Relaxed structures: Fm-3m CdO(100) on P42/nmc ZrO2(001)

5 cells of CdO(100) on 4 of ZrO2(001), with [031] along [100]; the film is strained by −3.3% and −3.3% in the plane and +3.9% along its normal. The learned potential PET-MAD placed the film on the substrate, for up to three pairs of terminations. DFT then relaxed up to 6 Å on each side of the interface, with the rest of the substrate held and the rest of the film rigid, and the same atoms of each slab alone.

The interface (50 Cd, 106 O and 28 Zr atoms), relaxed in r2SCAN+rVV10:
184
Lattice="7.1917 0 0 0 7.1917 0 0 0 56" pbc="T T F"
O 1.779 0.008 7.131
O 5.375 0.008 7.131
O 1.779 3.603 7.131
O 5.375 3.603 7.131
Zr 1.781 1.804 8.078
Zr 5.377 1.804 8.078
Zr 1.781 5.4 8.078
Zr 5.377 5.4 8.078
O 3.58 1.808 9.016
O 7.176 1.808 9.016
O 3.58 5.404 9.016
O 7.176 5.404 9.016
O 1.781 0.009 9.748
O 5.377 0.009 9.748
O 1.781 3.605 9.748
O 5.377 3.605 9.748
Zr 3.577 0.001 10.718
Zr 7.173 0.001 10.718
Zr 3.577 3.597 10.718
Zr 7.173 3.597 10.718
O 3.589 1.799 11.723
O 7.185 1.799 11.723
O 3.589 5.395 11.723
O 7.185 5.395 11.723
O 1.796 0 12.328
O 5.392 0 12.328
O 1.796 3.596 12.328
O 5.392 3.596 12.328
Zr 1.798 1.798 13.337
Zr 5.394 1.798 13.337
Zr 1.798 5.394 13.337
Zr 5.394 5.394 13.337
O 0 1.798 14.378
O 3.596 1.798 14.378
O 0 5.394 14.378
O 3.596 5.394 14.378
O 1.798 0 14.897
O 5.394 0 14.897
O 1.798 3.596 14.897
O 5.394 3.596 14.897
Zr 0 0 15.938
Zr 3.596 0 15.938
Zr 0 3.596 15.938
Zr 3.596 3.596 15.938
O 0 1.798 16.979
O 3.596 1.798 16.979
O 0 5.394 16.979
O 3.596 5.394 16.979
O 1.798 0 17.498
O 5.394 0 17.498
O 1.798 3.596 17.498
O 5.394 3.596 17.498
Zr 1.798 1.798 18.539
Zr 5.394 1.798 18.539
Zr 1.798 5.394 18.539
Zr 5.394 5.394 18.539
O 7.188 5.731 19.441
O 3.583 2.071 19.485
O 0.01 1.758 19.604
O 3.611 5.37 19.592
O 5.528 3.673 20.013
O 1.893 0.085 20.161
O 5.264 0.147 20.304
O 1.668 3.751 20.256
Zr 3.675 3.648 20.972
Zr 0.061 7.156 21.067
Zr 7.117 3.437 21.312
Zr 3.532 7.188 21.38
O 6.774 5.408 21.985
O 3.25 1.93 22.066
O 7.031 1.628 22.217
O 3.27 5.294 22.238
O 5.227 3.533 22.521
O 1.521 7.061 23.015
O 4.684 0.069 23.221
O 1.114 3.506 23.391
Zr 5.379 5.383 23.581
Zr 4.38 2.133 23.853
Zr 1.845 5.258 24.045
Zr 0.826 1.543 24.127
O 3.957 4.303 24.597
O 7.005 5.726 24.642
O 2.722 1.649 24.833
O 6.114 1.951 24.795
O 2.095 5.474 26.093
O 0.763 1.139 26.5
Cd 2.899 0.479 26.838
Cd 4.35 4.718 26.84
Cd 7.149 6.191 26.853
Cd 5.782 1.874 27.014
Cd 1.492 3.32 26.992
O 4.948 6.866 27.044
O 6.578 4.011 27.174
O 3.614 2.677 27.253
O 2.836 0.408 29.336
O 0.069 6.224 29.303
Cd 0.747 1.171 29.407
O 5.813 1.838 29.431
O 1.45 3.33 29.408
Cd 6.461 4.06 29.408
Cd 5.038 6.902 29.355
Cd 3.631 2.585 29.458
O 4.289 4.787 29.453
Cd 2.168 5.467 29.457
Cd 2.888 0.44 31.823
O 0.73 1.159 31.823
Cd 5.765 1.878 31.823
O 3.607 2.598 31.823
Cd 1.449 3.317 31.823
O 6.484 4.036 31.823
Cd 4.326 4.755 31.823
O 2.169 5.474 31.823
Cd 0.011 6.193 31.823
O 5.045 6.913 31.823
O 2.888 0.44 34.268
Cd 0.73 1.159 34.268
O 5.765 1.878 34.268
Cd 3.607 2.598 34.268
O 1.449 3.317 34.268
Cd 6.484 4.036 34.268
O 4.326 4.755 34.268
Cd 2.169 5.474 34.268
O 0.011 6.193 34.268
Cd 5.045 6.913 34.268
Cd 2.888 0.44 36.712
O 0.73 1.159 36.712
Cd 5.765 1.878 36.712
O 3.607 2.598 36.712
Cd 1.449 3.317 36.712
O 6.484 4.036 36.712
Cd 4.326 4.755 36.712
O 2.169 5.474 36.712
Cd 0.011 6.193 36.712
O 5.045 6.913 36.712
O 2.888 0.44 39.157
Cd 0.73 1.159 39.157
O 5.765 1.878 39.157
Cd 3.607 2.598 39.157
O 1.449 3.317 39.157
Cd 6.484 4.036 39.157
O 4.326 4.755 39.157
Cd 2.169 5.474 39.157
O 0.011 6.193 39.157
Cd 5.045 6.913 39.157
Cd 2.888 0.44 41.602
O 0.73 1.159 41.602
Cd 5.765 1.878 41.602
O 3.607 2.598 41.602
Cd 1.449 3.317 41.602
O 6.484 4.036 41.602
Cd 4.326 4.755 41.602
O 2.169 5.474 41.602
Cd 0.011 6.193 41.602
O 5.045 6.913 41.602
O 2.888 0.44 44.046
Cd 0.73 1.159 44.046
O 5.765 1.878 44.046
Cd 3.607 2.598 44.046
O 1.449 3.317 44.046
Cd 6.484 4.036 44.046
O 4.326 4.755 44.046
Cd 2.169 5.474 44.046
O 0.011 6.193 44.046
Cd 5.045 6.913 44.046
Cd 2.888 0.439 46.467
O 0.731 1.159 46.452
Cd 5.765 1.877 46.467
O 3.608 2.598 46.452
Cd 1.45 3.316 46.467
O 6.485 4.036 46.452
Cd 4.327 4.754 46.467
O 2.17 5.474 46.452
Cd 0.012 6.192 46.467
O 5.046 6.913 46.452
O 2.886 0.438 48.867
Cd 0.73 1.157 48.873
O 5.763 1.877 48.867
Cd 3.607 2.595 48.873
O 1.448 3.315 48.867
Cd 6.484 4.034 48.873
O 4.325 4.753 48.867
Cd 2.169 5.472 48.873
O 0.01 6.192 48.867
Cd 5.045 6.91 48.873

The strained slab of Fm-3m CdO(100) alone (50 Cd and 50 O atoms), relaxed in r2SCAN+rVV10:
100
Lattice="7.1917 0 0 0 7.1917 0 0 0 35.84" pbc="T T F"
Cd 2.878 0.435 6.988
O 0.72 1.154 6.978
Cd 5.754 1.873 6.988
O 3.597 2.593 6.978
Cd 1.439 3.312 6.988
O 6.474 4.031 6.978
Cd 4.316 4.75 6.988
O 2.159 5.469 6.978
Cd 0.001 6.189 6.988
O 5.035 6.908 6.978
O 2.877 0.436 9.389
Cd 0.72 1.155 9.392
O 5.754 1.874 9.389
Cd 3.597 2.593 9.392
O 1.439 3.312 9.389
Cd 6.473 4.031 9.392
O 4.316 4.751 9.389
Cd 2.158 5.47 9.392
O 0.001 6.189 9.389
Cd 5.035 6.908 9.392
Cd 2.878 0.436 11.808
O 0.72 1.155 11.808
Cd 5.754 1.874 11.808
O 3.597 2.593 11.808
Cd 1.439 3.313 11.808
O 6.473 4.032 11.808
Cd 4.316 4.751 11.808
O 2.158 5.47 11.808
Cd 0.001 6.189 11.808
O 5.035 6.909 11.808
O 2.878 0.436 14.252
Cd 0.72 1.155 14.252
O 5.754 1.874 14.252
Cd 3.597 2.593 14.252
O 1.439 3.313 14.252
Cd 6.473 4.032 14.252
O 4.316 4.751 14.252
Cd 2.158 5.47 14.252
O 0.001 6.189 14.252
Cd 5.035 6.909 14.252
Cd 2.878 0.436 16.697
O 0.72 1.155 16.697
Cd 5.754 1.874 16.697
O 3.597 2.593 16.697
Cd 1.439 3.313 16.697
O 6.473 4.032 16.697
Cd 4.316 4.751 16.697
O 2.158 5.47 16.697
Cd 0.001 6.189 16.697
O 5.035 6.909 16.697
O 2.878 0.436 19.142
Cd 0.72 1.155 19.142
O 5.754 1.874 19.142
Cd 3.597 2.593 19.142
O 1.439 3.313 19.142
Cd 6.473 4.032 19.142
O 4.316 4.751 19.142
Cd 2.158 5.47 19.142
O 0.001 6.189 19.142
Cd 5.035 6.909 19.142
Cd 2.878 0.436 21.586
O 0.72 1.155 21.586
Cd 5.754 1.874 21.586
O 3.597 2.593 21.586
Cd 1.439 3.313 21.586
O 6.473 4.032 21.586
Cd 4.316 4.751 21.586
O 2.158 5.47 21.586
Cd 0.001 6.189 21.586
O 5.035 6.909 21.586
O 2.878 0.436 24.031
Cd 0.72 1.155 24.031
O 5.754 1.874 24.031
Cd 3.597 2.593 24.031
O 1.439 3.313 24.031
Cd 6.473 4.032 24.031
O 4.316 4.751 24.031
Cd 2.158 5.47 24.031
O 0.001 6.189 24.031
Cd 5.035 6.909 24.031
O 0.721 1.155 26.437
O 3.598 2.594 26.437
O 6.474 4.032 26.437
O 2.159 5.47 26.437
O 5.036 6.909 26.437
Cd 2.878 0.435 26.452
Cd 5.755 1.873 26.452
Cd 1.44 3.312 26.452
Cd 4.316 4.75 26.452
Cd 0.001 6.188 26.452
O 2.876 0.434 28.852
Cd 0.72 1.153 28.857
O 5.753 1.873 28.852
Cd 3.597 2.591 28.857
O 1.438 3.311 28.852
Cd 6.473 4.03 28.857
O 4.314 4.749 28.852
Cd 2.158 5.468 28.857
O 7.191 6.188 28.852
Cd 5.035 6.906 28.857
